Relaxed point defects in BeCdSn2P4 (I-42m)

Each is one defect in a periodic cell, named by the atoms that it adds and removes. Nearby atoms may have rearranged, and its site needn't be the most stable one. Unless it was free, the lattice is the bulk crystal's, which may come from another functional.

Cd in place of one P atom (Be6Cd7P23Sn12, charge -2, atomic moments summing to 0.5 μB), loosely relaxed in r2SCAN:
48
Lattice="2.8417 -8.525 -5.556 2.8417 8.525 -5.556 8.525 -2.8417 5.556" pbc="T T T"
Sn 5.711 -2.797 -8.301
P 4.13 -4.083 -6.795
P 7.294 -1.59 -6.749
P 4.073 1.626 -6.73
Cd 5.825 -5.575 -5.635
Cd 5.688 0.012 -5.565
Be 8.533 -2.858 -5.52
Be 2.852 -2.832 -5.522
Cd 11.418 -0.004 -5.503
Cd 5.658 5.715 -5.523
Cd 3.995 -7.346 -4.693
P 12.975 -4.033 -4.277
P 4.128 -1.559 -4.257
P 9.816 -1.571 -4.269
P 7.31 1.567 -4.323
P 4.093 4.117 -4.266
P 7.299 -4.088 -4.215
Sn 5.652 -8.461 -2.808
Sn 2.888 -5.726 -2.785
Sn 8.539 0.012 -2.769
Sn 5.713 2.822 -2.802
Sn 8.527 -5.706 -2.707
Sn 5.673 -2.851 -2.717
Sn 11.395 -2.793 -2.732
Sn 2.828 0.003 -2.741
P 10.011 -10.131 -1.324
P 1.216 -1.328 -1.317
P 4.46 1.266 -1.259
P 6.948 4.413 -1.258
P 6.993 -6.974 -1.187
P 4.401 -4.382 -1.193
P 10.136 -4.403 -1.239
P 6.979 -1.255 -1.239
P 10.09 1.298 -1.247
Be 11.115 5.462 -0.355
Be 5.713 -5.673 -0.03
Cd 8.53 -2.858 0.028
Be 5.7 -0.014 0.024
Be 11.322 0.014 0.04
Cd 8.534 2.879 0.041
P 6.931 -4.434 1.241
P 4.404 -1.253 1.249
P 10.131 -6.948 1.267
P 10.079 -1.262 1.3
P 6.957 1.279 1.293
Sn 8.528 -5.726 2.694
Sn 5.626 -2.84 2.696
Sn 8.515 -0.005 2.823

Cd in place of one Sn atom (Be6Cd7P24Sn11, charge -2), relaxed in r2SCAN:
48
Lattice="2.8417 -8.525 -5.556 2.8417 8.525 -5.556 8.525 -2.8417 5.556" pbc="T T T"
Sn 5.676 -2.843 -8.33
Cd 5.681 2.83 -8.328
P 4.097 -4.094 -6.794
P 7.25 -1.561 -6.82
P 4.065 1.572 -6.788
Be 8.508 -2.838 -5.565
Cd 5.643 0.021 -5.574
Cd 5.651 -5.712 -5.518
P 4.103 -7.299 -4.322
P 7.242 -4.106 -4.298
P 12.935 -4.101 -4.288
P 4.119 -1.586 -4.281
P 9.791 -1.565 -4.313
P 7.273 1.58 -4.322
P 4.094 4.107 -4.31
Sn 5.651 -8.512 -2.835
Sn 8.498 -5.684 -2.773
Sn 2.849 -0.014 -2.766
Sn 8.54 0.015 -2.789
Sn 5.687 2.838 -2.805
Sn 5.664 -2.874 -2.725
Sn 11.374 -2.797 -2.75
P 6.927 -6.967 -1.273
P 10.08 -4.398 -1.29
P 1.28 -1.302 -1.266
P 6.973 -1.249 -1.269
P 4.428 1.284 -1.262
P 10.109 1.284 -1.268
P 6.944 4.414 -1.262
P 10.091 -10.116 -1.227
P 4.446 -4.425 -1.239
Cd 8.537 -8.482 0.017
Be 11.317 -5.659 -0.005
Be 5.704 -5.646 -0.007
Cd 2.888 -2.867 -0.021
Cd 8.52 -2.842 0.007
Be 0.042 -0.03 -0.011
Be 5.693 -0.002 -0.007
Be 11.333 -0.039 -0.005
Cd 8.536 2.847 0.004
P 10.109 -6.936 1.225
P 6.964 -4.419 1.286
P 4.432 -1.272 1.269
P 10.074 -1.269 1.297
P 6.953 1.272 1.27
Sn 8.583 -5.712 2.724
Sn 5.694 -2.843 2.78
Sn 8.508 -0.006 2.815

Cd in place of one Sn atom (Be6Cd7P24Sn11, charge -1, atomic moments summing to 0.6 μB), relaxed in r2SCAN:
48
Lattice="2.8417 -8.525 -5.556 2.8417 8.525 -5.556 8.525 -2.8417 5.556" pbc="T T T"
Sn 5.678 -2.839 -8.338
Cd 5.683 2.822 -8.334
P 4.104 -4.092 -6.807
P 7.246 -1.558 -6.822
P 4.062 1.588 -6.81
Be 8.509 -2.837 -5.559
Cd 5.645 0.026 -5.572
Cd 5.661 -5.7 -5.536
P 4.112 -7.29 -4.351
P 7.244 -4.104 -4.305
P 12.935 -4.105 -4.299
P 4.118 -1.573 -4.285
P 9.786 -1.564 -4.311
P 7.262 1.579 -4.314
P 4.101 4.103 -4.307
Sn 5.644 -8.513 -2.826
Sn 8.504 -5.679 -2.779
Sn 11.377 -2.809 -2.756
Sn 2.845 -0.011 -2.762
Sn 8.533 0.011 -2.783
Sn 5.681 2.838 -2.791
Sn 8.532 5.681 -2.766
Sn 5.68 -2.858 -2.736
P 6.912 -6.942 -1.276
P 4.462 -4.434 -1.271
P 10.078 -4.399 -1.283
P 1.291 -1.309 -1.257
P 6.97 -1.249 -1.259
P 4.429 1.273 -1.258
P 10.117 1.269 -1.268
P 6.944 4.414 -1.259
P 10.091 -10.113 -1.235
Cd 8.521 -8.499 0.011
Be 11.335 -5.661 0.001
Be 5.7 -5.645 0.032
Cd 2.892 -2.882 -0.009
Cd 8.523 -2.839 0.012
Be 0.034 -0.031 -0.009
Be 5.687 -0.004 0.009
Be 11.338 -0.044 0.022
Cd 8.533 2.84 0.003
P 10.09 -6.934 1.197
P 6.971 -4.412 1.289
P 4.427 -1.282 1.266
P 10.074 -1.272 1.3
P 6.952 1.272 1.27
Sn 8.579 -5.713 2.745
Sn 8.508 -0.002 2.811

Sn in place of one Be atom (Be5Cd6P24Sn13, charge +2), loosely relaxed in r2SCAN:
48
Lattice="2.8417 -8.525 -5.556 2.8417 8.525 -5.556 8.525 -2.8417 5.556" pbc="T T T"
Sn 5.737 -2.903 -8.243
Sn 8.613 -0.04 -8.24
Sn 5.656 2.918 -8.236
P 4.094 -4.136 -6.79
P 7.273 -1.566 -6.769
P 4.117 1.581 -6.771
Cd 5.76 -5.635 -5.603
Be 8.511 2.832 -5.571
Sn 2.841 8.523 -5.554
Be 8.536 -2.845 -5.543
Cd 5.703 0.01 -5.539
Cd 11.321 0.036 -5.472
Cd 5.71 5.64 -5.484
P 7.278 -4.095 -4.287
P 4.136 -1.592 -4.334
P 9.786 -1.575 -4.28
P 7.264 1.58 -4.3
P 4.099 4.103 -4.287
P 4.271 -7.107 -4.117
P 12.776 -4.267 -4.126
Sn 2.919 0.045 -2.877
Sn 11.309 2.778 -2.87
Sn 8.453 5.634 -2.865
Sn 8.526 -5.677 -2.777
Sn 5.692 -2.835 -2.784
Sn 8.501 -0.001 -2.775
Sn 5.692 2.832 -2.789
Sn 11.289 -2.798 -2.681
P 9.945 -9.95 -1.431
P 1.412 -1.413 -1.44
P 6.94 -1.264 -1.258
P 4.418 1.267 -1.273
P 10.096 1.267 -1.271
P 6.937 4.429 -1.269
P 6.977 -6.928 -1.225
P 4.44 -4.383 -1.229
P 10.073 -4.431 -1.219
Cd 8.462 2.797 -0.093
Be 11.366 -5.684 -0.008
Cd 8.502 -2.833 -0.012
Be 5.673 -0.006 -0.029
Be 11.36 0.017 -0.012
P 10.125 -6.971 1.247
P 6.938 -4.416 1.213
P 10.094 -1.268 1.209
P 4.396 -1.248 1.232
P 6.913 1.281 1.227
Sn 8.564 0.069 2.678

Sn in place of one Be atom (Be5Cd6P24Sn13, charge +1, atomic moments summing to 0.5 μB), loosely relaxed in r2SCAN:
48
Lattice="2.8417 -8.525 -5.556 2.8417 8.525 -5.556 8.525 -2.8417 5.556" pbc="T T T"
Sn 5.736 -2.916 -8.251
Sn 8.607 -0.051 -8.261
Sn 5.643 2.91 -8.255
P 4.087 -4.143 -6.788
P 7.273 -1.576 -6.77
P 4.108 1.579 -6.766
Sn 2.849 -8.517 -5.554
Cd 5.767 -5.629 -5.598
Be 2.847 -2.838 -5.565
Be 8.543 -2.838 -5.537
Cd 5.717 0.019 -5.543
Cd 11.334 0.042 -5.471
Cd 5.711 5.651 -5.486
P 7.287 -4.086 -4.277
P 4.148 -1.592 -4.334
P 9.788 -1.565 -4.271
P 7.277 1.586 -4.291
P 4.108 4.103 -4.279
P 4.277 -7.102 -4.108
P 12.791 -4.253 -4.113
Sn 2.916 0.033 -2.885
Sn 11.297 2.764 -2.896
Sn 8.442 5.624 -2.884
Sn 8.514 -5.686 -2.777
Sn 5.682 -2.846 -2.785
Sn 8.497 -0.002 -2.776
Sn 5.691 2.825 -2.794
Sn 11.28 -2.799 -2.688
P 9.939 -9.961 -1.437
P 1.396 -1.42 -1.449
P 6.934 -1.27 -1.257
P 4.412 1.26 -1.272
P 10.095 1.265 -1.265
P 6.933 4.428 -1.265
P 6.965 -6.94 -1.225
P 4.427 -4.395 -1.229
P 10.065 -4.436 -1.217
Cd 8.476 2.814 -0.083
Be 5.675 -5.687 -0.015
Cd 8.508 -2.826 -0.002
Be 5.675 -0.001 -0.028
Be 11.365 0.022 -0.006
P 10.137 -6.964 1.25
P 6.938 -4.411 1.22
P 10.103 -1.258 1.22
P 4.403 -1.241 1.235
P 6.911 1.293 1.228
Sn 8.553 0.069 2.67

Sn in place of one Cd atom (Be6Cd5P24Sn13, charge +2), loosely relaxed in r2SCAN:
48
Lattice="2.8417 -8.525 -5.556 2.8417 8.525 -5.556 8.525 -2.8417 5.556" pbc="T T T"
Sn 5.636 -2.862 -8.364
P 4.111 -4.122 -6.822
P 7.239 -1.547 -6.818
P 4.138 1.557 -6.819
Cd 5.688 -5.668 -5.553
Be 8.522 -2.83 -5.512
Sn 5.685 0 -5.547
Be 2.837 2.82 -5.517
P 4.112 -7.259 -4.32
P 7.267 -4.114 -4.293
P 12.947 -4.114 -4.329
P 4.129 -1.561 -4.292
P 9.825 -1.553 -4.299
P 7.241 1.56 -4.287
P 4.11 4.119 -4.301
Sn 5.714 -8.478 -2.812
Sn 2.897 -5.658 -2.819
Sn 8.539 -5.694 -2.784
Sn 11.354 -2.895 -2.811
Sn 8.519 5.687 -2.771
Sn 5.739 -2.861 -2.749
Sn 2.817 0.041 -2.747
Sn 8.557 -0.046 -2.735
Sn 5.635 2.871 -2.74
P 10.098 -10.1 -1.259
P 6.964 -6.95 -1.254
P 4.406 -4.395 -1.256
P 10.089 -4.41 -1.255
P 1.271 -1.277 -1.264
P 10.128 1.255 -1.259
P 6.932 4.438 -1.251
P 6.952 -1.268 -1.228
P 4.413 1.269 -1.24
Be 5.671 -5.693 -0.057
Be 11.382 -5.676 -0.062
Cd 8.563 -8.503 -0.009
Cd 8.499 -2.878 0.029
Cd 2.836 -2.829 0.003
Be 5.671 -0.003 0.008
Cd 8.517 2.83 -0.008
P 6.949 1.264 1.247
P 10.133 -6.921 1.257
P 6.902 -4.456 1.274
P 4.406 -1.279 1.26
P 10.08 -1.286 1.255
Sn 8.528 -5.684 2.768
Sn 8.508 -0.008 2.769
Be 8.529 -2.84 5.526
